Relaxed crystal structures

Mg2SiO4 (I-42d), relaxed in r2SCAN:
{"group": "I-42d", "cell": {"a": 6.933, "c": 6.444}, "sites": [["Mg", "8d", 0.1852, 0.25, 0.125], ["Si", "4b", 0, 0, 0.5], ["O", "16e", 0.3009, 0.5157, 0.135]]}

Be2SiO4 (Pc), relaxed in r2SCAN:
{"group": "Pn", "cell": {"a": 5.59, "b": 4.813, "c": 4.525, "beta": 90.29}, "sites": [["Si", "2a", 0, 0.8344, 0], ["Be", "2a", 0.2485, 0.3259, -0.0011], ["Be", "2a", 0.4985, 0.8295, 0.0006], ["O", "2a", 0.2434, 0.6554, 0.9269], ["O", "2a", 0.7515, 0.711, 0.8593], ["O", "2a", 0.0272, 0.1464, 0.8602], ["O", "2a", 0.4706, 0.146, 0.8585]]}

Be3SiO5 (P21), relaxed in r2SCAN:
{"group": "P2_1", "cell": {"a": 5.539, "b": 4.48, "c": 12.013, "beta": 96.66}, "sites": [["Be", "2a", 0.017, 0.4983, 0.064], ["Be", "2a", 0.5153, 0.4984, 0.0641], ["Be", "2a", 0.0821, 0.0037, 0.3392], ["Be", "2a", 0.5865, 0.0041, 0.3387], ["Be", "2a", 0.1149, 0.5, 0.4675], ["Be", "2a", 0.6194, 0.5025, 0.4682], ["Si", "2a", 0.7835, -0.0032, 0.1332], ["Si", "2a", 0.3173, 0.5027, 0.2705], ["O", "2a", 0.9923, 0.8606, 0.0628], ["O", "2a", 0.5392, 0.8607, 0.0628], ["O", "2a", 0.2848, 0.42, 0.1381], ["O", "2a", 0.7788, 0.3576, 0.1143], ["O", "2a", 0.8165, 0.9204, 0.2665], ["O", "2a", 0.3202, 0.8651, 0.2864], ["O", "2a", 0.1037, 0.3678, 0.3393], ["O", "2a", 0.565, 0.3686, 0.3401], ["O", "2a", 0.1136, 0.8758, 0.4699], ["O", "2a", 0.6216, 0.878, 0.4669]]}
